Relaxed structures: Pnma GdGaO3(110) on P3221 SiO2(10-10)

1 cell of GdGaO3(110) on 2 of SiO2(10-10), with [001] along [0001]; the film is strained by +3.9% and +1.8% in the plane and −1.5% along its normal. The learned potential PET-MAD placed the film on the substrate, for up to three pairs of terminations. DFT then relaxed up to 6 Å on each side of the interface, with the rest of the substrate held and the rest of the film rigid, and the same atoms of each slab alone.

The interface (18 Ga, 18 Gd, 114 O and 30 Si atoms), relaxed in r2SCAN+rVV10:
180
Lattice="0 5.3827 0 -9.748 0 0 0 0 56" pbc="T T F"
O -5.275 4.505 7.279
O -0.401 4.505 7.279
Si -4.905 3.753 8.531
Si -0.031 3.753 8.531
O -5.613 2.419 9.073
O -0.739 2.419 9.073
O -8.673 4.196 9.627
O -3.799 4.196 9.627
O -7.62 1.178 10.217
O -2.746 1.178 10.217
Si -6.153 1.794 10.462
Si -1.279 1.794 10.462
Si -8.588 5.38 10.738
Si -3.714 5.38 10.738
O -5.193 0.599 10.969
O -0.319 0.599 10.969
O -6.186 2.972 11.565
O -1.312 2.972 11.565
O -8.052 4.76 12.122
O -3.178 4.76 12.122
Si -7.129 3.579 12.725
Si -2.255 3.579 12.725
O -8.072 2.396 13.289
O -3.198 2.396 13.289
O -6.204 4.193 13.89
O -1.33 4.193 13.89
O -5.219 1.19 14.458
O -0.345 1.19 14.458
Si -8.616 1.794 14.684
Si -3.742 1.794 14.684
Si -6.179 0 14.984
Si -1.305 0 14.984
O -7.656 0.604 15.21
O -2.782 0.604 15.21
O -8.641 2.984 15.778
O -3.767 2.984 15.778
O -5.636 4.779 16.376
O -0.762 4.779 16.376
Si -9.575 3.588 16.944
Si -4.701 3.588 16.944
O -5.636 2.398 17.513
O -0.762 2.398 17.513
O -8.641 4.193 18.111
O -3.767 4.193 18.111
O -7.656 1.19 18.679
O -2.782 1.19 18.679
Si -6.179 1.794 18.905
Si -1.305 1.794 18.905
Si -8.616 0 19.205
Si -3.742 0 19.205
O -5.219 0.604 19.431
O -0.345 0.604 19.431
O -6.204 2.984 19.999
O -1.33 2.984 19.999
O -8.073 4.779 20.597
O -3.199 4.779 20.597
Si -7.138 3.588 21.166
Si -2.264 3.588 21.166
O -8.073 2.398 21.734
O -3.199 2.398 21.734
O -6.204 4.193 22.332
O -1.33 4.193 22.332
O -5.219 1.19 22.9
O -0.345 1.19 22.9
Si -8.616 1.794 23.126
Si -3.742 1.794 23.126
Si -6.18 0.002 23.426
Si -1.303 0.001 23.421
O -2.779 0.604 23.639
O -7.66 0.604 23.663
O -8.579 3.038 24.148
O -3.848 2.913 24.318
O -0.777 4.743 24.804
O -5.622 4.805 24.823
Si -9.593 3.519 25.297
Si -4.816 3.554 25.456
O -0.757 2.205 25.595
O -5.889 2.469 26.01
O -8.644 4.082 26.5
O -2.97 1.096 26.83
O -3.999 4.097 26.755
Si -1.465 1.692 26.968
O -7.837 1.208 27.276
O -0.581 0.4 27.491
Si -6.37 1.91 27.451
Si -8.775 5.316 27.533
Si -3.928 0.068 27.643
O -5.396 0.689 27.868
O -1.463 2.95 27.904
O -6.359 3.045 28.598
O -8.626 4.739 29.074
O -3.38 5.211 29.182
Gd -1.226 4.248 29.506
O -1.081 1.093 29.989
Ga -7.337 3.716 29.957
Ga -2.878 1.264 30.507
O -2.473 3.043 30.95
O -4.659 1.701 31.171
O -7.527 2.327 31.234
O -6.686 4.866 31.286
Gd -9.298 0.985 31.42
O -9.665 4.151 31.499
Gd -4.462 3.953 31.567
O -2.626 5.37 31.902
Ga -6.157 1.175 32.169
Ga -1.527 3.753 32.543
O -0.537 2.145 33.103
Gd -8.115 3.7 33.205
O -5.098 0.019 33.479
O -7.996 0.583 33.531
O -6.047 2.678 33.496
O -3.256 3.252 33.46
Gd -2.995 1.017 33.828
O -0.89 4.874 33.996
Ga -9.64 1.095 34.638
Ga -4.755 3.78 34.598
O -8.59 2.702 35.262
Gd -6.557 1.175 35.425
O -1.586 1.646 35.556
O -4.461 2.139 35.718
O -3.387 4.862 35.678
O -6.207 4.358 35.846
Gd -1.285 3.873 35.974
O -8.982 5.375 36.139
Ga -3.075 1.081 36.8
Ga -7.95 3.775 36.798
O -6.917 2.173 37.459
Gd -4.87 3.671 37.624
O -9.694 3.192 37.753
O -1.691 0.026 37.879
O -2.767 2.686 37.918
O -4.566 0.519 38.043
Gd -9.343 0.992 38.174
O -7.313 4.845 38.337
Ga -6.257 1.08 38.999
Ga -1.384 3.774 38.998
O -5.204 2.702 39.661
Gd -3.171 1.175 39.824
O -7.948 1.646 39.955
O -1.075 2.139 40.118
O -0.001 4.862 40.078
O -2.821 4.358 40.245
Gd -7.647 3.873 40.373
O -5.596 5.375 40.539
Ga -9.437 1.081 41.199
Ga -4.564 3.775 41.197
O -3.531 2.173 41.858
Gd -1.484 3.671 42.023
O -6.308 3.192 42.153
O -8.053 0.026 42.279
O -9.129 2.686 42.317
O -1.181 0.519 42.443
Gd -5.957 0.992 42.574
O -3.928 4.845 42.736
Ga -2.871 1.08 43.399
Ga -7.747 3.774 43.398
O -1.859 2.671 43.965
Gd -9.468 1.149 44.154
O -4.629 1.667 44.328
O -6.415 4.896 44.49
O -7.425 2.188 44.575
O -9.231 4.333 44.585
Gd -4.348 3.866 44.689
O -2.308 5.29 44.885
Ga -1.211 3.71 45.438
Ga -6.056 1.14 45.756
O -0.283 2.082 46.069
Gd -7.883 3.797 46.426
O -2.909 3.005 46.515
O -4.644 0.028 46.57
O -5.734 2.879 46.733
O -7.658 0.56 46.895
Gd -2.492 0.818 46.934
O -0.659 4.756 46.963
Ga -9.191 1.354 47.628
Ga -4.341 3.813 47.563
O -8.669 3.034 48.324
O -1.062 1.398 48.645
Gd -1.084 3.606 48.706
O -3.146 4.461 48.76

The strained slab of Pnma GdGaO3(110) alone (18 Ga, 18 Gd and 54 O atoms), relaxed in r2SCAN+rVV10:
90
Lattice="0 5.3827 0 -9.748 0 0 0 0 33.6" pbc="T T F"
O -9.339 3.062 6.992
O -1.69 0.798 7.113
Gd -1.672 3.945 7.062
O -3.86 4.576 7.423
Ga -3.307 0.853 8.136
Ga -8.169 3.727 8.19
O -2.178 2.759 8.813
Gd -0.27 1.331 8.86
O -4.855 1.599 8.909
O -6.823 4.698 9.039
O -7.858 2.157 9.206
O -9.659 4.483 9.216
Gd -4.644 3.786 9.333
O -2.484 0.056 9.674
Ga -6.463 1.048 10.028
Ga -1.586 3.829 10.346
O -0.505 2.268 10.91
Gd -8.202 3.704 11.092
O -3.296 3.254 11.216
O -5.138 5.367 11.219
O -6.108 2.663 11.292
O -7.932 0.541 11.428
Gd -3.056 1.024 11.619
O -0.903 4.898 11.794
Ga -9.642 1.095 12.4
Ga -4.807 3.776 12.377
O -8.614 2.699 13.063
Gd -6.581 1.172 13.225
O -1.611 1.643 13.356
O -4.485 2.135 13.519
O -3.411 4.858 13.479
O -6.231 4.355 13.646
Gd -1.309 3.87 13.774
O -9.007 5.371 13.94
Ga -3.099 1.078 14.6
Ga -7.974 3.772 14.599
O -6.941 2.17 15.259
Gd -4.894 3.667 15.425
O -9.719 3.189 15.554
O -1.715 0.023 15.68
O -2.791 2.682 15.719
O -4.591 0.516 15.844
Gd -9.367 0.988 15.975
O -7.338 4.842 16.137
Ga -6.282 1.077 16.8
Ga -1.409 3.771 16.799
O -5.229 2.699 17.462
Gd -3.195 1.172 17.625
O -7.973 1.643 17.756
O -1.099 2.135 17.919
O -0.026 4.858 17.878
O -2.845 4.355 18.046
Gd -7.672 3.87 18.174
O -5.621 5.371 18.34
Ga -9.462 1.078 19
Ga -4.589 3.772 18.998
O -3.555 2.17 19.659
Gd -1.509 3.667 19.824
O -6.333 3.189 19.953
O -8.078 0.023 20.079
O -9.153 2.682 20.118
O -1.205 0.516 20.243
Gd -5.981 0.988 20.374
O -3.952 4.842 20.537
Ga -2.896 1.077 21.199
Ga -7.771 3.771 21.198
O -1.884 2.667 21.766
Gd -9.492 1.145 21.954
O -4.654 1.663 22.129
O -6.439 4.893 22.291
O -7.449 2.185 22.376
O -9.255 4.33 22.386
Gd -4.372 3.863 22.489
O -2.332 5.287 22.686
Ga -1.235 3.707 23.239
Ga -6.08 1.137 23.557
O -0.307 2.079 23.87
Gd -7.907 3.794 24.227
O -2.934 3.001 24.316
O -4.668 0.025 24.37
O -5.759 2.876 24.534
O -7.683 0.556 24.696
Gd -2.516 0.814 24.734
O -0.683 4.753 24.764
Ga -9.215 1.351 25.429
Ga -4.365 3.81 25.364
O -8.693 3.031 26.125
O -1.086 1.394 26.446
Gd -1.109 3.603 26.507
O -3.17 4.458 26.561

The interface (18 Ga, 18 Gd, 114 O and 30 Si atoms), relaxed in r2SCAN+rVV10:
180
Lattice="0 5.3827 0 -9.748 0 0 0 0 56" pbc="T T F"
O -5.275 4.505 7.22
O -0.401 4.505 7.22
Si -4.905 3.753 8.471
Si -0.031 3.753 8.471
O -5.613 2.419 9.013
O -0.739 2.419 9.013
O -8.673 4.196 9.567
O -3.799 4.196 9.567
O -7.62 1.178 10.157
O -2.746 1.178 10.157
Si -6.153 1.794 10.402
Si -1.279 1.794 10.402
Si -8.588 5.38 10.678
Si -3.714 5.38 10.678
O -5.193 0.599 10.909
O -0.319 0.599 10.909
O -6.186 2.972 11.505
O -1.312 2.972 11.505
O -8.052 4.76 12.062
O -3.178 4.76 12.062
Si -7.129 3.579 12.665
Si -2.255 3.579 12.665
O -8.072 2.396 13.229
O -3.198 2.396 13.229
O -6.204 4.193 13.83
O -1.33 4.193 13.83
O -5.219 1.19 14.398
O -0.345 1.19 14.398
Si -8.616 1.794 14.624
Si -3.742 1.794 14.624
Si -6.179 0 14.924
Si -1.305 0 14.924
O -7.656 0.604 15.15
O -2.782 0.604 15.15
O -8.641 2.984 15.718
O -3.767 2.984 15.718
O -5.636 4.779 16.316
O -0.762 4.779 16.316
Si -9.575 3.588 16.885
Si -4.701 3.588 16.885
O -5.636 2.398 17.453
O -0.762 2.398 17.453
O -8.641 4.193 18.051
O -3.767 4.193 18.051
O -7.656 1.19 18.619
O -2.782 1.19 18.619
Si -6.179 1.794 18.845
Si -1.305 1.794 18.845
Si -8.616 0 19.145
Si -3.742 0 19.145
O -5.219 0.604 19.371
O -0.345 0.604 19.371
O -6.204 2.984 19.939
O -1.33 2.984 19.939
O -8.073 4.779 20.537
O -3.199 4.779 20.537
Si -7.138 3.588 21.106
Si -2.264 3.588 21.106
O -8.073 2.398 21.674
O -3.199 2.398 21.674
O -6.204 4.193 22.272
O -1.33 4.193 22.272
O -5.219 1.19 22.84
O -0.345 1.19 22.84
Si -8.616 1.794 23.066
Si -3.742 1.794 23.066
Si -1.3 0.004 23.364
Si -6.176 5.381 23.364
O -7.654 0.603 23.593
O -2.781 0.598 23.573
O -8.568 3.04 24.095
O -3.875 2.879 24.265
O -0.728 4.799 24.742
O -5.607 4.8 24.758
Si -9.518 3.607 25.266
Si -4.667 3.665 25.426
O -0.663 2.37 25.747
O -5.633 2.802 26.412
O -3.549 4.351 26.377
O -8.632 4.181 26.479
O -7.687 1.187 26.745
O -2.725 1.413 26.805
Si -1.243 1.987 27.21
Si -8.657 0.084 27.448
Si -3.621 0.237 27.36
Si -6.332 1.741 27.416
O -5.26 0.477 27.549
O -0.377 0.682 27.738
O -1.196 3.164 28.257
O -6.656 2.295 28.895
O -3.835 2.678 28.947
O -7.934 5.054 28.854
O -3.287 5.267 28.934
Gd -5.459 4.116 29.341
Ga -3.778 1.327 30.093
Gd -2.085 3.686 30.177
Ga -8.636 4.404 30.402
O -9.614 2.926 30.704
O -5.257 0.698 30.97
O -6.952 3.98 31.108
O -2.275 1.499 31.164
Gd -7.284 1.755 31.327
O -4.224 3.563 31.277
O -9.171 0.379 31.541
Ga -0.561 1.932 32.252
Ga -5.419 4.619 32.315
O -1.608 3.514 32.837
Gd -3.605 2.114 33.068
O -8.563 2.484 33.182
O -6.78 0.341 33.277
O -5.742 3.017 33.417
O -3.956 5.263 33.495
Gd -8.898 4.72 33.639
O -1.172 0.846 33.742
Ga -7.085 1.964 34.423
Ga -2.233 4.658 34.354
O -3.266 3.045 35.09
Gd -5.3 4.572 35.253
O -0.522 4.101 35.384
O -8.469 0.885 35.506
O -7.395 3.608 35.547
O -5.65 1.389 35.674
Gd -0.823 1.874 35.802
O -2.874 0.372 35.968
Ga -3.906 1.972 36.626
Ga -8.781 4.666 36.628
O -4.939 3.574 37.287
Gd -6.986 2.076 37.452
O -2.162 2.555 37.581
O -0.417 0.338 37.707
O -9.089 3.061 37.746
O -7.29 5.228 37.871
Gd -2.513 4.755 38.002
O -4.543 0.902 38.165
Ga -0.724 1.973 38.826
Ga -5.599 4.667 38.827
O -6.652 3.045 39.49
Gd -8.685 4.572 39.652
O -3.908 4.101 39.783
O -2.107 0.885 39.906
O -1.033 3.608 39.946
O -9.035 1.389 40.073
Gd -4.209 1.874 40.201
O -6.26 0.372 40.367
Ga -7.292 1.972 41.026
Ga -2.419 4.666 41.027
O -8.325 3.574 41.686
Gd -0.624 2.076 41.851
O -5.548 2.555 41.981
O -3.803 0.338 42.107
O -2.727 3.061 42.145
O -0.928 5.228 42.271
Gd -5.899 4.755 42.402
O -7.929 0.902 42.564
Ga -4.109 1.973 43.226
Ga -8.985 4.667 43.227
O -0.264 3.028 43.876
Gd -2.27 4.557 44.004
O -7.278 4.094 44.126
O -5.532 0.928 44.185
O -4.381 3.645 44.36
O -2.649 1.372 44.544
Gd -7.618 1.894 44.578
O -9.645 0.341 44.751
Ga -5.828 4.782 45.342
Ga -0.94 1.891 45.478
O -1.938 3.536 46.053
Gd -4.034 2.316 46.329
O -7.199 0.406 46.373
O -8.984 2.476 46.398
O -6.102 3.16 46.423
O -4.41 0.172 46.608
Gd -9.204 4.718 46.759
O -1.407 0.656 47.096
Ga -2.75 4.806 47.279
Ga -7.409 2.3 47.627
O -3.783 3.636 48.206
Gd -5.906 4.843 48.293
O -7.907 3.956 48.377
O -6.356 1.442 48.804

The strained slab of Pnma GdGaO3(110) alone (18 Ga, 18 Gd and 54 O atoms), relaxed in r2SCAN+rVV10:
90
Lattice="0 5.3827 0 -9.748 0 0 0 0 33.6" pbc="T T F"
O -4.924 2.544 6.844
O -3.268 0.105 7.218
Gd -5.292 4.606 7.252
O -7.416 0.396 7.362
Ga -3.775 1.753 7.991
Ga -8.436 4.622 8.309
O -9.745 3.364 8.524
Gd -1.962 4.686 8.864
O -6.784 3.911 9.017
O -5.05 0.844 9.194
O -2.176 1.572 9.191
O -3.981 3.585 9.205
Gd -7.124 1.732 9.258
O -9.252 0.494 9.531
Ga -0.488 2.115 10.14
Ga -5.344 4.612 10.256
O -1.514 3.645 10.889
Gd -3.544 2.103 11.044
O -8.527 2.606 11.078
O -6.769 0.378 11.259
O -5.66 3.078 11.398
O -3.869 5.253 11.455
Gd -8.898 4.83 11.601
O -1.182 0.955 11.718
Ga -7.058 2.038 12.365
Ga -2.198 4.722 12.416
O -3.24 3.109 13.065
Gd -5.273 4.636 13.227
O -0.496 4.164 13.358
O -8.443 0.949 13.481
O -7.369 3.672 13.521
O -5.623 1.452 13.648
Gd -0.797 1.937 13.776
O -2.848 0.436 13.942
Ga -3.88 2.036 14.601
Ga -8.755 4.73 14.602
O -4.913 3.638 15.261
Gd -6.96 2.14 15.426
O -2.136 2.618 15.556
O -0.391 0.401 15.682
O -9.063 3.125 15.721
O -7.264 5.292 15.846
Gd -2.487 4.819 15.977
O -4.517 0.966 16.139
Ga -0.697 2.036 16.801
Ga -5.572 4.73 16.802
O -6.625 3.109 17.464
Gd -8.659 4.636 17.627
O -3.881 4.164 17.758
O -2.081 0.949 17.88
O -1.007 3.672 17.921
O -9.009 1.452 18.048
Gd -4.183 1.937 18.176
O -6.233 0.436 18.342
Ga -7.265 2.036 19
Ga -2.393 4.73 19.002
O -8.299 3.638 19.661
Gd -0.597 2.14 19.826
O -5.521 2.618 19.955
O -3.776 0.401 20.081
O -2.701 3.125 20.12
O -0.901 5.292 20.245
Gd -5.873 4.819 20.376
O -7.902 0.966 20.539
Ga -4.083 2.036 21.2
Ga -8.958 4.73 21.201
O -0.238 3.092 21.851
Gd -2.244 4.62 21.978
O -7.252 4.158 22.101
O -5.505 0.991 22.16
O -4.355 3.709 22.334
O -2.623 1.435 22.519
Gd -7.592 1.958 22.553
O -9.619 0.405 22.725
Ga -5.802 4.845 23.316
Ga -0.913 1.955 23.453
O -1.912 3.6 24.028
O -7.173 0.469 24.347
Gd -4.008 2.38 24.303
O -8.958 2.54 24.372
O -6.075 3.224 24.398
O -4.383 0.236 24.583
Gd -9.178 4.782 24.733
O -1.38 0.72 25.071
Ga -2.724 4.87 25.254
Ga -7.383 2.364 25.602
O -3.756 3.7 26.181
Gd -5.88 4.907 26.268
O -7.881 4.02 26.352
O -6.33 1.505 26.778

The interface (18 Ga, 18 Gd, 114 O and 30 Si atoms), relaxed in r2SCAN+rVV10:
180
Lattice="0 5.3827 0 -9.748 0 0 0 0 53.76" pbc="T T F"
O -8.764 3.945 6.504
O -3.89 3.945 6.504
O -6.995 0.761 6.742
O -2.122 0.761 6.742
Si -8.28 5.165 7.293
Si -3.406 5.165 7.293
Si -5.91 1.584 7.511
Si -1.036 1.584 7.511
O -9.342 1.032 7.599
O -4.468 1.032 7.599
O -6.19 2.802 8.455
O -1.316 2.802 8.455
O -7.778 4.863 8.857
O -2.904 4.863 8.857
Si -7.112 3.586 9.553
Si -2.238 3.586 9.553
O -8.122 2.469 10.128
O -3.248 2.469 10.128
O -6.176 4.16 10.739
O -1.302 4.16 10.739
O -5.216 1.18 11.262
O -0.342 1.18 11.262
Si -8.619 1.802 11.507
Si -3.745 1.802 11.507
Si -6.179 0 11.808
Si -1.305 0 11.808
O -7.656 0.604 12.034
O -2.782 0.604 12.034
O -8.641 2.984 12.602
O -3.767 2.984 12.602
O -5.636 4.779 13.2
O -0.762 4.779 13.2
Si -9.575 3.588 13.768
Si -4.701 3.588 13.768
O -5.636 2.398 14.337
O -0.762 2.398 14.337
O -8.641 4.193 14.935
O -3.767 4.193 14.935
O -7.656 1.19 15.503
O -2.782 1.19 15.503
Si -6.179 1.794 15.729
Si -1.305 1.794 15.729
Si -8.616 0 16.029
Si -3.742 0 16.029
O -5.219 0.604 16.255
O -0.345 0.604 16.255
O -6.204 2.984 16.823
O -1.33 2.984 16.823
O -8.073 4.779 17.421
O -3.199 4.779 17.421
Si -7.138 3.588 17.989
Si -2.264 3.588 17.989
O -8.073 2.398 18.558
O -3.199 2.398 18.558
O -6.204 4.193 19.156
O -1.33 4.193 19.156
O -5.219 1.19 19.724
O -0.345 1.19 19.724
Si -8.616 1.794 19.95
Si -3.742 1.794 19.95
Si -6.179 0 20.25
Si -1.305 0 20.25
O -7.656 0.604 20.476
O -2.782 0.604 20.476
O -8.641 2.984 21.044
O -3.767 2.984 21.044
O -5.604 4.777 21.634
O -0.747 4.778 21.618
Si -9.38 3.796 22.216
Si -4.623 3.645 22.25
O -5.481 2.522 23.033
O -8.294 4.682 23.006
O -0.347 2.837 23.277
O -3.635 4.263 23.35
O -2.141 0.968 23.479
Si -1.022 1.799 24.28
Si -8.194 0.014 24.433
Si -3.145 0.034 24.358
O -6.965 1.007 24.427
Si -5.629 1.892 24.523
O -9.555 0.834 24.838
O -4.393 0.924 24.886
O -1.767 2.365 25.564
O -8.124 4.326 25.634
O -2.263 4.814 25.555
O -5.849 3.038 25.657
Si -7.134 3.421 26.608
Si -1.957 3.591 26.629
O -7.868 2.07 27.131
Gd -9.575 0.4 27.358
O -0.542 3.677 27.423
O -3.081 3.646 27.769
O -1.813 0.949 27.918
O -7.019 4.293 27.963
Ga -3.023 5.229 28.877
Ga -7.868 2.575 29.025
O -9.115 1.165 29.38
Gd -1.478 2.495 29.598
O -6.29 2.004 29.744
O -3.439 1.432 29.976
O -4.406 4.352 29.994
O -1.607 4.697 30.104
Gd -6.49 5.183 30.149
O -8.594 3.798 30.232
Ga -4.752 2.594 30.8
Ga -9.694 5.329 30.998
O -0.94 1.528 31.611
Gd -3.07 5.365 31.836
O -7.974 0.493 31.872
O -6.155 3.721 32.016
O -5.162 1.025 32.068
O -3.281 3.118 32.172
Gd -8.248 2.731 32.335
O -0.503 4.191 32.503
Ga -1.59 2.614 33.138
Ga -6.469 5.33 33.139
O -2.63 1.016 33.802
Gd -4.663 2.543 33.965
O -9.634 2.071 34.096
O -7.833 4.239 34.218
O -6.759 1.579 34.259
O -5.013 4.742 34.386
Gd -0.187 5.227 34.514
O -2.238 3.726 34.68
Ga -8.145 2.637 35.34
Ga -3.27 5.325 35.338
O -4.303 1.544 35.999
Gd -6.35 0.047 36.164
O -1.526 0.525 36.294
O -9.529 3.691 36.419
O -8.453 1.032 36.458
O -6.654 3.199 36.584
Gd -1.877 2.726 36.715
O -3.907 4.255 36.877
Ga -4.963 2.637 37.539
Ga -0.088 5.326 37.538
O -6.016 1.016 38.202
Gd -8.049 2.543 38.364
O -3.272 2.071 38.495
O -1.471 4.239 38.618
O -0.397 1.579 38.658
O -8.399 4.742 38.785
Gd -3.573 5.227 38.913
O -5.624 3.726 39.079
Ga -1.783 2.637 39.739
Ga -6.656 5.325 39.738
O -7.689 1.544 40.398
Gd -9.736 0.047 40.563
O -4.912 0.525 40.693
O -3.167 3.691 40.819
O -2.091 1.032 40.858
O -0.292 3.199 40.983
Gd -5.263 2.726 41.114
O -7.293 4.255 41.276
Ga -8.349 2.637 41.939
Ga -3.473 5.326 41.938
O -9.361 1.047 42.506
Gd -1.752 2.569 42.694
O -6.591 2.051 42.869
O -4.805 4.204 43.031
O -3.795 1.529 43.116
O -1.989 4.767 43.126
Gd -6.872 5.234 43.229
O -8.912 3.81 43.425
Ga -0.261 0.008 43.978
Ga -5.164 2.578 44.296
O -1.189 1.635 44.61
Gd -3.338 5.303 44.966
O -8.311 0.713 45.055
O -6.576 3.689 45.11
O -5.486 0.838 45.273
O -3.562 3.158 45.436
Gd -8.728 2.9 45.474
O -0.813 4.344 45.503
Ga -6.879 5.287 46.103
Ga -2.029 2.363 46.168
O -2.551 0.683 46.865
Gd -0.388 0.111 47.247
O -0.41 2.32 47.185
O -8.074 4.639 47.3
